Relaxed structures from a DFT study of MoO2Cl adsorbed on Mo/Si-terminated tetragonal MoSi2(110)

They can include metastable forms and reference structures, such as a clean host or a free molecule. Learned potentials proposed many of the starting structures, and made any amorphous part.

A slab (ClMo29O2Si56), relaxed in rev-vdW-DF2 with the first 42 atoms held:
88
Lattice="12.0174 0 0 -6.0044 10.4182 0 0 0 25" pbc="T T F"
Si 10.746 0.245 6
Mo 8.155 0.744 6
Si 5.564 1.243 6
Si 3.021 1.733 6
Mo 0.43 2.232 6
Si 9.857 2.732 6
Si 7.314 3.222 6
Mo 4.723 3.721 6
Si 2.132 4.22 6
Si -0.411 4.71 6
Mo -3.002 5.209 6
Si 6.424 5.708 6
Si 3.881 6.198 6
Mo 1.29 6.697 6
Si -1.301 7.197 6
Si -3.844 7.686 6
Mo 5.583 8.186 6
Si 2.992 8.685 6
Si 0.449 9.175 6
Mo -2.142 9.674 6
Si -4.733 10.173 6
Mo 0 0 8.274
Si 9.426 0.499 8.274
Si 6.884 0.989 8.274
Mo 4.293 1.488 8.274
Si 1.702 1.988 8.274
Si -0.841 2.477 8.274
Mo 8.585 2.977 8.274
Si 5.994 3.476 8.274
Si 3.451 3.966 8.274
Mo 0.86 4.465 8.274
Si -1.731 4.964 8.274
Si 7.744 5.454 8.274
Mo 5.153 5.953 8.274
Si 2.562 6.452 8.274
Si 0.019 6.942 8.274
Mo -2.572 7.441 8.274
Si 6.854 7.941 8.274
Si 4.312 8.431 8.274
Mo 1.721 8.93 8.274
Si -0.871 9.429 8.274
Si -3.413 9.919 8.274
Mo 0.444 2.217 10.527
Si 9.867 2.769 10.539
Mo 4.729 3.704 10.51
Mo -3.004 5.226 10.493
Si 6.424 5.702 10.55
Si 3.879 6.181 10.549
Mo 1.284 6.696 10.515
Mo -2.147 9.669 10.512
Si 10.77 0.231 10.557
Mo 8.147 0.731 10.554
Si 5.572 1.226 10.573
Si 3.031 1.733 10.575
Si 7.304 3.225 10.561
Si 2.14 4.21 10.552
Si -0.41 4.721 10.55
Si -1.298 7.199 10.564
Si -3.857 7.693 10.56
Mo 5.578 8.207 10.56
Si 2.979 8.681 10.632
Si 0.447 9.172 10.591
Si -4.725 10.173 10.592
Si 9.521 0.777 12.634
Mo 4.33 1.457 12.72
Mo 8.6 3.074 12.687
Mo 0.875 4.477 12.69
Mo 5.153 5.911 12.693
Mo -2.6 7.454 12.699
Si -0.791 2.615 12.795
Si 5.987 3.479 12.846
Si 3.478 3.93 12.817
Si -1.747 5.027 12.808
Si 7.752 5.478 12.793
Si 2.553 6.385 12.788
Si 0.014 6.903 12.82
Si 6.846 7.883 12.844
Si -0.916 9.405 12.803
Si -3.4 9.943 12.813
Mo 11.966 0.056 12.89
Si 1.698 1.996 12.853
Si 4.303 8.275 12.877
Mo 1.705 8.848 12.858
Si 6.893 1.109 13.033
O 7.501 0.061 14.246
Mo 3.685 9.886 14.581
O 11.363 0.154 14.874
Cl 2.233 8.076 15.364

A slab (ClMo29O2Si56), relaxed in rev-vdW-DF2 with the first 42 atoms held:
88
Lattice="12.0174 0 0 -6.0044 10.4182 0 0 0 25" pbc="T T F"
Si 10.746 0.245 6
Mo 8.155 0.744 6
Si 5.564 1.243 6
Si 3.021 1.733 6
Mo 0.43 2.232 6
Si 9.857 2.732 6
Si 7.314 3.222 6
Mo 4.723 3.721 6
Si 2.132 4.22 6
Si -0.411 4.71 6
Mo -3.002 5.209 6
Si 6.424 5.708 6
Si 3.881 6.198 6
Mo 1.29 6.697 6
Si -1.301 7.197 6
Si -3.844 7.686 6
Mo 5.583 8.186 6
Si 2.992 8.685 6
Si 0.449 9.175 6
Mo -2.142 9.674 6
Si -4.733 10.173 6
Mo 0 0 8.274
Si 9.426 0.499 8.274
Si 6.884 0.989 8.274
Mo 4.293 1.488 8.274
Si 1.702 1.988 8.274
Si -0.841 2.477 8.274
Mo 8.585 2.977 8.274
Si 5.994 3.476 8.274
Si 3.451 3.966 8.274
Mo 0.86 4.465 8.274
Si -1.731 4.964 8.274
Si 7.744 5.454 8.274
Mo 5.153 5.953 8.274
Si 2.562 6.452 8.274
Si 0.019 6.942 8.274
Mo -2.572 7.441 8.274
Si 6.854 7.941 8.274
Si 4.312 8.431 8.274
Mo 1.721 8.93 8.274
Si -0.871 9.429 8.274
Si -3.413 9.919 8.274
Mo 8.154 0.741 10.517
Si 3.048 1.73 10.518
Si 9.838 2.733 10.542
Mo 4.722 3.721 10.516
Mo 9.013 5.21 10.515
Mo 1.289 6.686 10.523
Mo 5.586 8.207 10.532
Mo -2.141 9.673 10.514
Si 10.74 0.24 10.597
Si 5.582 1.238 10.567
Mo 0.423 2.228 10.555
Si 7.302 3.225 10.566
Si 2.141 4.228 10.583
Si -0.411 4.717 10.593
Si 6.424 5.711 10.564
Si 3.877 6.202 10.566
Si -1.3 7.194 10.564
Si -3.849 7.685 10.572
Si 2.993 8.68 10.57
Si 0.447 9.169 10.568
Si -4.728 10.166 10.573
Mo 4.293 1.484 12.694
Si 1.811 2.017 12.687
Mo 8.571 2.972 12.704
Mo 5.153 5.969 12.704
Mo -2.572 7.443 12.712
Mo 1.715 8.907 12.714
Si 9.335 0.489 12.836
Si 6.892 0.986 12.847
Si -0.924 2.532 12.752
Si 5.965 3.493 12.842
Mo 0.844 4.438 12.829
Si -1.799 4.988 12.834
Si 7.745 5.444 12.833
Si 2.54 6.462 12.83
Si 0.037 6.944 12.809
Si 6.826 7.932 12.838
Si 4.346 8.421 12.846
Si -0.878 9.424 12.836
Si -3.338 9.901 12.809
Mo -0.007 0.038 12.906
Si 3.518 3.978 12.851
Mo 0.726 2.027 14.841
O -0.117 0.363 14.896
O 2.412 1.789 15.205
Cl 0.379 4.351 15.377

A slab (ClMo29O2Si56), relaxed in rev-vdW-DF2 with the first 42 atoms held:
88
Lattice="12.0174 0 0 -6.0044 10.4182 0 0 0 25" pbc="T T F"
Si 10.746 0.245 6
Mo 8.155 0.744 6
Si 5.564 1.243 6
Si 3.021 1.733 6
Mo 0.43 2.232 6
Si 9.857 2.732 6
Si 7.314 3.222 6
Mo 4.723 3.721 6
Si 2.132 4.22 6
Si -0.411 4.71 6
Mo -3.002 5.209 6
Si 6.424 5.708 6
Si 3.881 6.198 6
Mo 1.29 6.697 6
Si -1.301 7.197 6
Si -3.844 7.686 6
Mo 5.583 8.186 6
Si 2.992 8.685 6
Si 0.449 9.175 6
Mo -2.142 9.674 6
Si -4.733 10.173 6
Mo 0 0 8.274
Si 9.426 0.499 8.274
Si 6.884 0.989 8.274
Mo 4.293 1.488 8.274
Si 1.702 1.988 8.274
Si -0.841 2.477 8.274
Mo 8.585 2.977 8.274
Si 5.994 3.476 8.274
Si 3.451 3.966 8.274
Mo 0.86 4.465 8.274
Si -1.731 4.964 8.274
Si 7.744 5.454 8.274
Mo 5.153 5.953 8.274
Si 2.562 6.452 8.274
Si 0.019 6.942 8.274
Mo -2.572 7.441 8.274
Si 6.854 7.941 8.274
Si 4.312 8.431 8.274
Mo 1.721 8.93 8.274
Si -0.871 9.429 8.274
Si -3.413 9.919 8.274
Mo 8.148 0.741 10.508
Mo 0.423 2.219 10.548
Mo 4.735 3.707 10.529
Si 2.136 4.251 10.543
Mo 9.02 5.192 10.512
Mo 1.289 6.711 10.498
Mo 5.578 8.18 10.511
Si 10.743 0.239 10.561
Si 5.576 1.243 10.585
Si 3.048 1.715 10.563
Si 9.865 2.714 10.582
Si 7.323 3.222 10.577
Si -0.42 4.706 10.57
Si 6.433 5.7 10.558
Si 3.881 6.208 10.554
Si -1.302 7.189 10.551
Si -3.846 7.671 10.561
Si 2.992 8.686 10.562
Si 0.437 9.179 10.561
Mo -2.142 9.692 10.556
Si -4.724 10.157 10.6
Si 1.782 2.249 12.636
Mo 8.617 2.947 12.729
Mo 0.868 4.545 12.709
Mo 5.162 5.965 12.694
Mo -2.566 7.399 12.695
Mo 1.701 8.947 12.7
Si 9.39 0.482 12.782
Si 6.891 1.004 12.814
Si 3.497 4.098 12.789
Si -1.742 4.954 12.837
Si 7.773 5.425 12.825
Si 2.54 6.506 12.807
Si 0.029 6.973 12.793
Si 6.823 7.919 12.817
Si 4.316 8.429 12.82
Si -0.891 9.381 12.835
Mo 6.007 10.372 12.762
Mo 4.233 1.531 12.881
Si 5.982 3.489 12.86
Si -3.465 9.732 12.946
Si -0.831 2.545 13.09
O -0.208 1.406 14.274
Mo 1.9 0.931 14.651
O 3.549 1.729 14.8
Cl 1.141 0.13 16.685

A slab (ClMo29O2Si56), relaxed in rev-vdW-DF2 with the first 42 atoms held:
88
Lattice="12.0174 0 0 -6.0044 10.4182 0 0 0 25" pbc="T T F"
Si 10.746 0.245 6
Mo 8.155 0.744 6
Si 5.564 1.243 6
Si 3.021 1.733 6
Mo 0.43 2.232 6
Si 9.857 2.732 6
Si 7.314 3.222 6
Mo 4.723 3.721 6
Si 2.132 4.22 6
Si -0.411 4.71 6
Mo -3.002 5.209 6
Si 6.424 5.708 6
Si 3.881 6.198 6
Mo 1.29 6.697 6
Si -1.301 7.197 6
Si -3.844 7.686 6
Mo 5.583 8.186 6
Si 2.992 8.685 6
Si 0.449 9.175 6
Mo -2.142 9.674 6
Si -4.733 10.173 6
Mo 0 0 8.274
Si 9.426 0.499 8.274
Si 6.884 0.989 8.274
Mo 4.293 1.488 8.274
Si 1.702 1.988 8.274
Si -0.841 2.477 8.274
Mo 8.585 2.977 8.274
Si 5.994 3.476 8.274
Si 3.451 3.966 8.274
Mo 0.86 4.465 8.274
Si -1.731 4.964 8.274
Si 7.744 5.454 8.274
Mo 5.153 5.953 8.274
Si 2.562 6.452 8.274
Si 0.019 6.942 8.274
Mo -2.572 7.441 8.274
Si 6.854 7.941 8.274
Si 4.312 8.431 8.274
Mo 1.721 8.93 8.274
Si -0.871 9.429 8.274
Si -3.413 9.919 8.274
Mo 8.149 0.733 10.524
Mo 0.428 2.244 10.526
Mo 4.724 3.726 10.518
Mo -3.001 5.209 10.522
Si 3.912 6.194 10.517
Si -1.321 7.201 10.528
Mo 5.583 8.181 10.519
Mo -2.144 9.675 10.519
Si 10.74 0.25 10.564
Si 5.563 1.247 10.568
Si 3.012 1.731 10.566
Si 9.854 2.73 10.57
Si 7.308 3.221 10.572
Si 2.13 4.206 10.569
Si -0.413 4.692 10.6
Si 6.447 5.703 10.572
Mo 1.283 6.7 10.552
Si -3.852 7.69 10.578
Si 2.997 8.698 10.568
Si 0.452 9.193 10.598
Si -4.736 10.172 10.565
Mo 12.006 0.003 12.705
Mo 4.274 1.498 12.709
Mo 8.572 2.964 12.714
Mo 5.131 5.959 12.714
Si 2.652 6.44 12.663
Si -0.071 6.963 12.716
Mo -2.558 7.445 12.714
Si 9.392 0.524 12.82
Si 6.89 0.992 12.834
Si 1.663 1.97 12.826
Si -0.824 2.467 12.838
Si 5.965 3.476 12.847
Si 3.493 3.945 12.802
Si -1.806 4.942 12.844
Si 4.358 8.446 12.806
Si -0.925 9.478 12.834
Si -3.413 9.909 12.835
Mo 0.843 4.478 12.884
Si 7.759 5.464 12.855
Si 6.825 7.952 12.854
Mo 1.699 8.927 12.879
Mo 1.497 6.661 14.748
O 0.534 5.103 14.897
O 1.179 8.463 14.897
Cl 3.817 6.208 15.315
